Relaxed point defects in BaCa2Zn (P4mm)

Each is one defect in a periodic cell, named by the atoms that it adds and removes. Nearby atoms may have rearranged, and its site needn't be the most stable one. Unless it was free, the lattice is the bulk crystal's, which may come from another functional.

One Ba vacancy (Ba11Ca24Zn12, net moment 0.1 μB), relaxed in r2SCAN:
47
Lattice="-7.8637 0 9.8477 -3.9319 7.8637 -9.8477 -3.9319 -7.8637 -9.8477" pbc="T T T"
Ca -7.877 0 -16.401
Ca -5.923 -1.96 -13.28
Ca -9.854 -1.942 -13.29
Ca -9.854 1.942 -13.29
Ca -5.923 1.96 -13.28
Ba -7.881 -3.887 -9.792
Ba -7.996 0 -9.812
Ba -3.951 0 -9.815
Ba -7.881 3.887 -9.792
Ba -3.935 -4.283 -9.744
Ba -12.227 0 -9.735
Ba -3.935 4.283 -9.744
Zn -5.863 -2.013 -7.675
Zn -9.941 -1.912 -7.651
Zn -9.941 1.912 -7.651
Zn -5.863 2.013 -7.675
Zn -6.084 -5.716 -7.366
Zn -13.597 -2.13 -7.365
Zn -13.597 2.13 -7.365
Zn -6.084 5.716 -7.366
Ca -11.71 -4.037 -6.084
Ca -3.944 -3.859 -6.073
Ca -7.944 -3.788 -6.071
Ca -7.84 0 -6.137
Ca -3.935 0 -6.147
Ca -7.944 3.788 -6.071
Ca -3.944 3.859 -6.073
Ca -11.71 4.037 -6.084
Ca -11.731 0 -6.028
Ca -1.949 -1.946 -3.369
Ca -1.949 1.946 -3.369
Ca -9.817 -5.917 -3.347
Ca -5.855 -1.937 -3.285
Ca -5.855 1.937 -3.285
Ca -9.817 5.917 -3.347
Ca -9.844 -1.967 -3.249
Ca -9.844 1.967 -3.249
Ba -7.827 -3.914 0.065
Ba -7.729 0 0.068
Ba -3.481 0 0.108
Ba -7.827 3.914 0.065
Zn -9.877 -2.024 2.161
Zn -5.77 -1.946 2.197
Zn -5.77 1.946 2.197
Zn -9.877 2.024 2.161
Ca -7.878 0 3.667
Ca -3.993 0 3.782

One Ca vacancy (Ba12Ca23Zn12, net moment 0.1 μB), relaxed in r2SCAN:
47
Lattice="-7.8637 0 9.8477 -3.9319 7.8637 -9.8477 -3.9319 -7.8637 -9.8477" pbc="T T T"
Ca -7.845 0.017 -15.96
Ca -9.843 -1.974 -13.161
Ca -5.899 -1.853 -13.166
Ca -9.716 1.966 -13.155
Ba -7.846 -3.928 -9.78
Ba -3.96 -3.918 -9.801
Ba -11.768 -0.004 -9.831
Ba -3.937 -0.002 -9.751
Ba -3.937 3.933 -9.751
Ba -3.96 7.85 -9.801
Ba -7.848 -0.002 -9.75
Ba -7.848 3.934 -9.75
Zn -13.76 1.966 -7.778
Zn -5.877 -5.898 -7.583
Zn -13.765 -1.962 -7.6
Zn -9.835 -1.961 -7.594
Zn -5.891 -1.959 -7.573
Zn -9.845 1.966 -7.594
Zn -5.892 1.966 -7.589
Zn -5.891 5.891 -7.573
Ca -11.803 -3.916 -6.1
Ca -7.837 -3.941 -6.102
Ca -3.913 -3.949 -6.113
Ca -11.811 0.018 -6.123
Ca -7.897 0.013 -6.089
Ca -3.927 -0.017 -6.08
Ca -11.811 3.914 -6.123
Ca -7.897 3.919 -6.089
Ca -3.927 3.949 -6.08
Ca -9.785 -5.898 -3.323
Ca -1.967 -2.079 -3.318
Ca -9.818 -1.974 -3.321
Ca -5.911 -1.958 -3.314
Ca -9.942 1.966 -3.293
Ca -5.944 1.966 -3.318
Ca -1.969 1.966 -3.34
Ca -9.818 5.906 -3.321
Ba -7.836 -3.927 0.017
Ba -7.872 0.007 0.037
Ba -7.872 3.925 0.037
Ba -3.915 -0.003 0.067
Zn -9.833 -1.97 2.247
Zn -5.904 -1.971 2.254
Zn -9.838 1.966 2.264
Zn -5.912 1.966 2.252
Ca -7.871 -0.016 3.748
Ca -3.906 0.009 3.746

One Zn vacancy (Ba12Ca24Zn11, net moment 0.2 μB), relaxed in r2SCAN:
47
Lattice="-7.8637 0 9.8477 -3.9319 7.8637 -9.8477 -3.9319 -7.8637 -9.8477" pbc="T T T"
Ca -7.861 -0.001 -15.967
Ca -9.826 -1.963 -13.177
Ca -5.896 -1.95 -13.174
Ca -9.811 1.966 -13.186
Ca -5.891 1.966 -13.094
Ba -7.875 -3.93 -9.788
Ba -3.953 -3.901 -9.816
Ba -11.762 -0.03 -9.818
Ba -7.854 -0.005 -9.775
Ba -3.922 0.003 -9.766
Ba -7.854 3.936 -9.775
Ba -3.922 3.929 -9.766
Ba -3.953 7.833 -9.816
Zn -5.909 -5.898 -7.628
Zn -13.762 -1.961 -7.62
Zn -9.84 -1.963 -7.611
Zn -5.891 -1.973 -7.607
Zn -9.819 1.966 -7.615
Zn -5.91 1.966 -7.602
Zn -5.891 5.905 -7.607
Ca -11.805 -3.93 -6.112
Ca -7.866 -3.929 -6.113
Ca -3.929 -3.931 -6.119
Ca -11.797 -0.004 -6.118
Ca -7.865 -0.007 -6.112
Ca -3.926 -0.004 -6.111
Ca -11.797 3.935 -6.118
Ca -7.865 3.939 -6.112
Ca -3.926 3.936 -6.111
Ca -9.829 -5.898 -3.32
Ca -9.835 -1.965 -3.328
Ca -5.894 -1.968 -3.329
Ca -1.965 -1.982 -3.326
Ca -9.847 1.966 -3.336
Ca -5.905 1.966 -3.332
Ca -1.966 1.966 -3.325
Ca -9.835 5.897 -3.328
Ba -7.83 -3.902 0.03
Ba -7.868 0.008 0.07
Ba -3.943 -0.002 0.06
Ba -7.868 3.923 0.07
Zn -9.83 -1.971 2.228
Zn -5.908 -1.969 2.237
Zn -5.889 1.966 2.249
Zn -9.833 1.966 2.254
Ca -7.873 -0.002 3.736
Ca -3.934 -0.003 3.735
